Relaxed structures from a DFT study of an adlayer of C2H4 on Ir(111)

They can include metastable forms and reference structures, such as a clean host or a free molecule. Learned potentials proposed many of the starting structures, and made any amorphous part.

A slab (C18H36Ir96), relaxed in rev-vdW-DF2 with the first 64 atoms held:
150
Lattice="10.9144 0 0 -5.4572 9.4522 0 0 0 27.5" pbc="T T F"
Ir 1.364 0.788 6
Ir 4.093 0.788 6
Ir 6.822 0.788 6
Ir 9.55 0.788 6
Ir 0 3.151 6
Ir 2.729 3.151 6
Ir 5.457 3.151 6
Ir 8.186 3.151 6
Ir -1.364 5.514 6
Ir 1.364 5.514 6
Ir 4.093 5.514 6
Ir 6.822 5.514 6
Ir -2.729 7.877 6
Ir 0 7.877 6
Ir 2.729 7.877 6
Ir 5.457 7.877 6
Ir 0 0 8.228
Ir 2.729 0 8.228
Ir 5.457 0 8.228
Ir 8.186 0 8.228
Ir -1.364 2.363 8.228
Ir 1.364 2.363 8.228
Ir 4.093 2.363 8.228
Ir 6.822 2.363 8.228
Ir -2.729 4.726 8.228
Ir 0 4.726 8.228
Ir 2.729 4.726 8.228
Ir 5.457 4.726 8.228
Ir -4.093 7.089 8.228
Ir -1.364 7.089 8.228
Ir 1.364 7.089 8.228
Ir 4.093 7.089 8.228
Ir 0 1.575 10.456
Ir 2.729 1.575 10.456
Ir 5.457 1.575 10.456
Ir 8.186 1.575 10.456
Ir -1.364 3.938 10.456
Ir 1.364 3.938 10.456
Ir 4.093 3.938 10.456
Ir 6.822 3.938 10.456
Ir -2.729 6.301 10.456
Ir 0 6.301 10.456
Ir 2.729 6.301 10.456
Ir 5.457 6.301 10.456
Ir -4.093 8.665 10.456
Ir -1.364 8.665 10.456
Ir 1.364 8.665 10.456
Ir 4.093 8.665 10.456
Ir 1.364 0.788 12.684
Ir 4.093 0.788 12.684
Ir 6.822 0.788 12.684
Ir 9.55 0.788 12.684
Ir 0 3.151 12.684
Ir 2.729 3.151 12.684
Ir 5.457 3.151 12.684
Ir 8.186 3.151 12.684
Ir -1.364 5.514 12.684
Ir 1.364 5.514 12.684
Ir 4.093 5.514 12.684
Ir 6.822 5.514 12.684
Ir -2.729 7.877 12.684
Ir 0 7.877 12.684
Ir 2.729 7.877 12.684
Ir 5.457 7.877 12.684
Ir 1.362 2.367 14.927
Ir 4.079 2.357 14.932
Ir 6.82 2.351 14.914
Ir 9.545 2.363 14.901
Ir -2.728 4.727 14.932
Ir 0.006 4.726 14.929
Ir 2.737 4.728 14.922
Ir 5.46 4.709 14.926
Ir -4.069 7.074 14.936
Ir -1.344 7.083 14.914
Ir 1.391 7.09 14.929
Ir 4.127 7.072 14.918
Ir -5.435 9.44 14.915
Ir -2.719 9.45 14.915
Ir 0.02 9.447 14.914
Ir 2.751 9.436 14.911
Ir 8.156 1.549 17.087
Ir -0.055 1.607 17.093
Ir 5.412 1.575 17.107
Ir -1.383 3.914 17.113
Ir 6.81 3.908 17.117
Ir 1.387 3.978 17.142
Ir 5.55 6.231 17.15
Ir 0.034 6.308 17.11
Ir 2.785 6.344 17.119
Ir 4.157 8.626 17.109
Ir -4.091 8.668 17.118
Ir -1.346 8.691 17.094
Ir 1.397 8.691 17.139
Ir 2.64 1.544 17.163
Ir 4.048 3.91 17.156
Ir -2.63 6.309 17.159
C 4.973 1.102 19.115
C 7.848 1.133 19.125
C -0.405 2.21 19.083
C -1.333 3.336 19.141
C 3.22 6.841 19.144
C 4.21 7.952 19.124
C -1.002 9.162 19.103
C 2.137 1.02 19.198
C 3.391 3.859 19.183
C 1.969 4.26 19.178
C 6.527 4.255 19.179
C 6.062 5.657 19.182
C -1.86 6.323 19.191
C -0.374 6.25 19.168
C -4.041 9.182 19.17
C 1.782 9.257 19.16
H 4.246 1.832 19.395
H 0.534 2.622 19.367
H 1.809 5.295 19.441
H 5.195 7.59 19.381
H -0.289 8.428 19.417
H 7.247 1.949 19.528
H 8.602 3.082 19.511
H 6.811 6.362 19.545
H 8.803 1.118 19.635
H 1.552 1.806 19.632
H 3.457 2.879 19.637
H 5.793 3.542 19.566
H 0.015 5.316 19.554
H 3.621 5.958 19.615
H 2.254 7.041 19.612
H 2.475 8.566 19.564
H -5.05 9.284 19.551
H -0.601 1.319 19.688
H -0.932 4.149 19.747
H 7.466 4.12 19.714
H -2.311 5.451 19.667
H 0.172 7.041 19.691
H -2.246 7.23 19.655
H -3.555 8.352 19.703
H -1.899 8.964 19.675
H 3.019 1.001 19.813
H 5.825 1.307 19.751
H 4.074 4.49 19.757
H 5.158 5.795 19.771
H 4.027 8.83 19.757
H 0.93 9.167 19.816
H 1.367 3.674 19.883
H 6.908 1.351 22.33
H 9.213 2.259 22.264
C 8.346 2.904 22.427
C 7.108 2.417 22.461
H 6.24 3.062 22.616
H 8.549 3.97 22.551

A slab (C18H36Ir96), relaxed in rev-vdW-DF2 with the first 64 atoms held:
150
Lattice="10.9144 0 0 -5.4572 9.4522 0 0 0 27.5" pbc="T T F"
Ir 1.364 0.788 6
Ir 4.093 0.788 6
Ir 6.822 0.788 6
Ir 9.55 0.788 6
Ir 0 3.151 6
Ir 2.729 3.151 6
Ir 5.457 3.151 6
Ir 8.186 3.151 6
Ir -1.364 5.514 6
Ir 1.364 5.514 6
Ir 4.093 5.514 6
Ir 6.822 5.514 6
Ir -2.729 7.877 6
Ir 0 7.877 6
Ir 2.729 7.877 6
Ir 5.457 7.877 6
Ir 0 0 8.228
Ir 2.729 0 8.228
Ir 5.457 0 8.228
Ir 8.186 0 8.228
Ir -1.364 2.363 8.228
Ir 1.364 2.363 8.228
Ir 4.093 2.363 8.228
Ir 6.822 2.363 8.228
Ir -2.729 4.726 8.228
Ir 0 4.726 8.228
Ir 2.729 4.726 8.228
Ir 5.457 4.726 8.228
Ir -4.093 7.089 8.228
Ir -1.364 7.089 8.228
Ir 1.364 7.089 8.228
Ir 4.093 7.089 8.228
Ir 0 1.575 10.456
Ir 2.729 1.575 10.456
Ir 5.457 1.575 10.456
Ir 8.186 1.575 10.456
Ir -1.364 3.938 10.456
Ir 1.364 3.938 10.456
Ir 4.093 3.938 10.456
Ir 6.822 3.938 10.456
Ir -2.729 6.301 10.456
Ir 0 6.301 10.456
Ir 2.729 6.301 10.456
Ir 5.457 6.301 10.456
Ir -4.093 8.665 10.456
Ir -1.364 8.665 10.456
Ir 1.364 8.665 10.456
Ir 4.093 8.665 10.456
Ir 1.364 0.788 12.684
Ir 4.093 0.788 12.684
Ir 6.822 0.788 12.684
Ir 9.55 0.788 12.684
Ir 0 3.151 12.684
Ir 2.729 3.151 12.684
Ir 5.457 3.151 12.684
Ir 8.186 3.151 12.684
Ir -1.364 5.514 12.684
Ir 1.364 5.514 12.684
Ir 4.093 5.514 12.684
Ir 6.822 5.514 12.684
Ir -2.729 7.877 12.684
Ir 0 7.877 12.684
Ir 2.729 7.877 12.684
Ir 5.457 7.877 12.684
Ir 0.027 0.006 14.929
Ir 2.72 -0.001 14.924
Ir 6.821 2.35 14.898
Ir 1.355 2.359 14.947
Ir 4.063 2.353 14.935
Ir 9.55 2.357 14.902
Ir -2.708 4.721 14.882
Ir 0.026 4.733 14.944
Ir 2.732 4.739 14.929
Ir 5.445 4.718 14.895
Ir -4.072 7.11 14.921
Ir -1.345 7.109 14.871
Ir 4.118 7.098 14.914
Ir 0.023 9.442 14.903
Ir 2.748 9.436 14.907
Ir 1.363 7.081 14.972
Ir 6.82 3.883 17.019
Ir -2.632 6.307 16.985
Ir 2.606 1.487 17.139
Ir 5.429 1.565 17.079
Ir 8.154 1.553 17.106
Ir -1.388 3.921 17.101
Ir 5.545 6.217 17.088
Ir 2.804 6.366 17.145
Ir -1.36 8.691 17.1
Ir 4.167 8.663 17.081
Ir -0.06 1.639 17.156
Ir 4.097 3.912 17.152
Ir 1.429 3.967 17.159
Ir 1.381 8.701 17.163
Ir 0.025 6.3 17.315
Ir -4.032 8.453 17.707
H 7.131 4.819 18.97
C 6.338 5.616 18.969
C 4.928 1.141 19.066
C 7.752 1.189 19.143
H 4.158 1.865 19.108
C -1.274 6.388 19.14
C 3.351 6.933 19.15
C 4.148 8.179 19.105
C -1.07 9.217 19.12
C 2.15 1.263 19.244
C -0.501 2.278 19.162
C -1.388 3.451 19.159
C 3.576 3.9 19.199
C 2.144 4.243 19.164
C 1.69 9.302 19.191
H -1.706 7.354 19.277
H 1.613 2.17 19.355
H 2.041 5.291 19.376
H -1.914 5.549 19.379
C 0.103 6.274 19.44
C 6.83 6.943 19.402
H 5.149 7.978 19.388
C 1.397 0.052 19.542
H 7.11 2.011 19.468
H 8.506 3.303 19.521
H -0.382 8.486 19.507
H 10.06 1.366 19.631
H 5.553 5.22 19.611
H 3.955 6.131 19.559
H 2.325 8.575 19.644
H 8.65 1.236 19.748
H 0.377 2.566 19.721
H -0.918 4.242 19.74
H 4.167 4.66 19.711
H 2.424 6.987 19.725
H 3.836 9.041 19.691
H -1.987 9.101 19.684
H 0.356 0.203 19.817
H 5.674 1.44 19.8
H 3.785 3 19.769
H 0.623 7.147 19.835
H 0.815 9.275 19.814
H 3.013 1.326 19.891
H 1.511 3.705 19.884
H 0.417 5.346 19.901
H -3.102 6.972 19.857
H 6.16 7.324 20.178
H -3.584 8.914 20.335
H 7.411 5.015 21.845
H 5.263 3.77 21.878
C 7.371 3.942 22.048
C 6.219 3.275 22.066
H 8.326 3.445 22.234
H 6.18 2.203 22.271

A slab (C18H36Ir96), relaxed in rev-vdW-DF2 with the first 64 atoms held:
150
Lattice="10.9144 0 0 -5.4572 9.4522 0 0 0 27.5" pbc="T T F"
Ir 1.364 0.788 6
Ir 4.093 0.788 6
Ir 6.822 0.788 6
Ir 9.55 0.788 6
Ir 0 3.151 6
Ir 2.729 3.151 6
Ir 5.457 3.151 6
Ir 8.186 3.151 6
Ir -1.364 5.514 6
Ir 1.364 5.514 6
Ir 4.093 5.514 6
Ir 6.822 5.514 6
Ir -2.729 7.877 6
Ir 0 7.877 6
Ir 2.729 7.877 6
Ir 5.457 7.877 6
Ir 0 0 8.228
Ir 2.729 0 8.228
Ir 5.457 0 8.228
Ir 8.186 0 8.228
Ir -1.364 2.363 8.228
Ir 1.364 2.363 8.228
Ir 4.093 2.363 8.228
Ir 6.822 2.363 8.228
Ir -2.729 4.726 8.228
Ir 0 4.726 8.228
Ir 2.729 4.726 8.228
Ir 5.457 4.726 8.228
Ir -4.093 7.089 8.228
Ir -1.364 7.089 8.228
Ir 1.364 7.089 8.228
Ir 4.093 7.089 8.228
Ir 0 1.575 10.456
Ir 2.729 1.575 10.456
Ir 5.457 1.575 10.456
Ir 8.186 1.575 10.456
Ir -1.364 3.938 10.456
Ir 1.364 3.938 10.456
Ir 4.093 3.938 10.456
Ir 6.822 3.938 10.456
Ir -2.729 6.301 10.456
Ir 0 6.301 10.456
Ir 2.729 6.301 10.456
Ir 5.457 6.301 10.456
Ir -4.093 8.665 10.456
Ir -1.364 8.665 10.456
Ir 1.364 8.665 10.456
Ir 4.093 8.665 10.456
Ir 1.364 0.788 12.684
Ir 4.093 0.788 12.684
Ir 6.822 0.788 12.684
Ir 9.55 0.788 12.684
Ir 0 3.151 12.684
Ir 2.729 3.151 12.684
Ir 5.457 3.151 12.684
Ir 8.186 3.151 12.684
Ir -1.364 5.514 12.684
Ir 1.364 5.514 12.684
Ir 4.093 5.514 12.684
Ir 6.822 5.514 12.684
Ir -2.729 7.877 12.684
Ir 0 7.877 12.684
Ir 2.729 7.877 12.684
Ir 5.457 7.877 12.684
Ir 0.022 0.005 14.914
Ir -1.363 2.361 14.914
Ir 1.351 2.371 14.916
Ir 4.092 2.368 14.906
Ir 6.846 2.365 14.896
Ir -2.707 4.73 14.946
Ir 2.72 4.717 14.924
Ir 5.478 4.733 14.908
Ir -4.084 7.089 14.919
Ir 1.347 7.059 14.926
Ir 4.085 7.079 14.884
Ir -2.704 9.449 14.914
Ir 0.017 9.428 14.895
Ir 2.739 9.437 14.893
Ir -0.019 4.722 14.981
Ir -1.359 7.064 14.952
Ir 5.478 1.556 17.047
Ir 8.168 1.524 17.082
Ir -0.027 1.589 17.121
Ir 2.719 1.621 17.11
Ir 1.42 3.927 17.146
Ir 4.155 3.927 17.131
Ir 6.805 3.881 17.13
Ir 2.732 6.293 17.076
Ir 5.425 6.358 17.113
Ir 1.37 8.648 17.071
Ir 4.13 8.645 17.063
Ir -4.036 8.687 17.084
Ir -1.307 8.712 17.117
Ir -1.36 3.903 17.352
Ir -2.617 6.394 17.362
Ir 0.132 6.251 17.707
H 6.79 5.574 17.908
C -1.994 5.158 18.843
C 7.899 0.894 19.071
C 5.153 1.107 19.057
C 2.61 6.292 19.126
C 5.196 6.922 19.134
C 4.588 8.26 19.073
C 1.776 9.065 19.068
C -0.947 9.256 19.142
C -0.394 1.808 19.174
H 4.405 1.842 19.188
C 2.365 2.088 19.153
C 1.812 3.455 19.169
C 4.777 3.94 19.164
C 6.249 3.926 19.201
C -3.657 8.565 19.153
H 5.298 9.043 19.192
H -3.046 9.43 19.236
C -1.292 2.952 19.301
C -2.889 7.34 19.292
H 2.438 8.284 19.337
H 3.072 5.375 19.432
H 1.678 1.317 19.452
H 7.336 1.696 19.527
H 8.163 4.752 19.505
C -0.841 5.698 19.499
H -0.375 8.422 19.54
H 8.819 0.811 19.618
H 10.157 0.871 19.559
H 8.596 2.752 19.566
H 2.536 4.114 19.618
H 4.423 4.857 19.602
C 1.249 6.34 19.569
H 6.146 6.883 19.625
H 3.16 7.088 19.573
H -1.9 7.577 19.617
H 6.689 3.087 19.747
H 0.876 3.596 19.706
H 6.595 4.851 19.677
H 4.591 6.228 19.686
H 5.935 1.32 19.773
H 0.468 1.994 19.786
H 4.324 3.162 19.766
H 3.811 8.461 19.81
H 0.954 9.016 19.759
H -1.812 9.364 19.792
H 3.195 1.984 19.854
H -4.428 8.668 19.91
H -3.287 6.598 19.997
H -0.911 3.612 20.072
H -0.338 4.933 20.068
H 0.949 7.259 20.07
H -0.974 6.521 20.202
H 1.107 5.52 20.267

A slab (C18H36Ir96), relaxed in rev-vdW-DF2 with the first 64 atoms held:
150
Lattice="10.9144 0 0 -5.4572 9.4522 0 0 0 27.5" pbc="T T F"
Ir 1.364 0.788 6
Ir 4.093 0.788 6
Ir 6.822 0.788 6
Ir 9.55 0.788 6
Ir 0 3.151 6
Ir 2.729 3.151 6
Ir 5.457 3.151 6
Ir 8.186 3.151 6
Ir -1.364 5.514 6
Ir 1.364 5.514 6
Ir 4.093 5.514 6
Ir 6.822 5.514 6
Ir -2.729 7.877 6
Ir 0 7.877 6
Ir 2.729 7.877 6
Ir 5.457 7.877 6
Ir 0 0 8.228
Ir 2.729 0 8.228
Ir 5.457 0 8.228
Ir 8.186 0 8.228
Ir -1.364 2.363 8.228
Ir 1.364 2.363 8.228
Ir 4.093 2.363 8.228
Ir 6.822 2.363 8.228
Ir -2.729 4.726 8.228
Ir 0 4.726 8.228
Ir 2.729 4.726 8.228
Ir 5.457 4.726 8.228
Ir -4.093 7.089 8.228
Ir -1.364 7.089 8.228
Ir 1.364 7.089 8.228
Ir 4.093 7.089 8.228
Ir 0 1.575 10.456
Ir 2.729 1.575 10.456
Ir 5.457 1.575 10.456
Ir 8.186 1.575 10.456
Ir -1.364 3.938 10.456
Ir 1.364 3.938 10.456
Ir 4.093 3.938 10.456
Ir 6.822 3.938 10.456
Ir -2.729 6.301 10.456
Ir 0 6.301 10.456
Ir 2.729 6.301 10.456
Ir 5.457 6.301 10.456
Ir -4.093 8.665 10.456
Ir -1.364 8.665 10.456
Ir 1.364 8.665 10.456
Ir 4.093 8.665 10.456
Ir 1.364 0.788 12.684
Ir 4.093 0.788 12.684
Ir 6.822 0.788 12.684
Ir 9.55 0.788 12.684
Ir 0 3.151 12.684
Ir 2.729 3.151 12.684
Ir 5.457 3.151 12.684
Ir 8.186 3.151 12.684
Ir -1.364 5.514 12.684
Ir 1.364 5.514 12.684
Ir 4.093 5.514 12.684
Ir 6.822 5.514 12.684
Ir -2.729 7.877 12.684
Ir 0 7.877 12.684
Ir 2.729 7.877 12.684
Ir 5.457 7.877 12.684
Ir 0.016 0.009 14.886
Ir 2.751 0.009 14.924
Ir 5.442 0.018 14.935
Ir 8.155 0.014 14.869
Ir 1.371 2.375 14.94
Ir 9.531 2.386 14.913
Ir 0.013 4.704 14.939
Ir 2.722 4.692 14.938
Ir 5.478 4.697 14.922
Ir 8.169 4.731 14.923
Ir -4.056 7.071 14.902
Ir -1.341 7.074 14.927
Ir 1.356 7.069 14.902
Ir 4.116 7.059 14.858
Ir 4.085 2.372 14.955
Ir 6.787 2.384 14.953
Ir 2.812 6.352 17.033
Ir 4.113 8.646 16.957
Ir -0.067 1.553 17.09
Ir 8.155 1.562 17.066
Ir -1.427 3.892 17.057
Ir 4.141 3.978 17.124
Ir 5.534 6.301 17.087
Ir -4.111 8.644 17.09
Ir -1.344 8.638 17.105
Ir 1.347 8.643 17.1
Ir 2.655 1.543 17.163
Ir 0.08 6.198 17.157
Ir -2.657 6.337 17.154
Ir 5.463 1.551 17.332
Ir 1.517 3.914 17.693
Ir 6.776 3.975 17.773
C 3.208 7.625 18.742
H 3.977 8.519 18.735
H -1.415 4.991 18.887
C 10.104 1.345 19.07
C 8.662 1.4 19.073
C -1.724 3.986 19.092
C 5.922 6.792 19.098
C -4.559 8.183 19.1
C -1.481 8.196 19.145
C 1.915 8.181 19.074
H 1.054 0.81 19.187
C 1.929 1.411 19.183
C 4.256 4.434 19.155
C -2.131 6.886 19.195
C 4.616 1.545 19.322
H 4.052 5.479 19.262
C 0.367 5.813 19.253
H 2.488 5.894 19.286
H 8.245 0.49 19.447
H 4.017 0.683 19.405
C 5.958 1.256 19.439
C 1.667 5.221 19.402
H 6.702 6.115 19.364
H 10.402 0.424 19.546
C 1.666 2.799 19.514
H 3.701 7.071 19.545
H 1.294 7.435 19.518
H 5.54 8.757 19.511
H 6.157 0.222 19.619
H 4.152 2.452 19.638
C 5.593 4.133 19.602
C 7.863 4.127 19.609
H -0.494 8.265 19.61
H -2.149 8.903 19.633
H -0.344 2.115 19.657
H 8.278 2.195 19.672
H -1.019 3.414 19.679
H 3.501 3.902 19.703
H -0.276 5.075 19.722
H -1.542 6.166 19.733
H -3.703 8.434 19.724
H 6.675 1.944 19.839
H 5.094 6.61 19.782
H 0.148 6.714 19.829
H -3.036 6.952 19.774
H 2.615 0.959 19.896
H 1.983 8.937 19.856
H 7.715 5.118 20.035
H 0.737 3.025 20.054
H 2.442 3.139 20.198
H 5.671 3.216 20.164
H 5.961 4.915 20.259
H 7.575 3.421 20.397
H 1.793 4.725 20.369
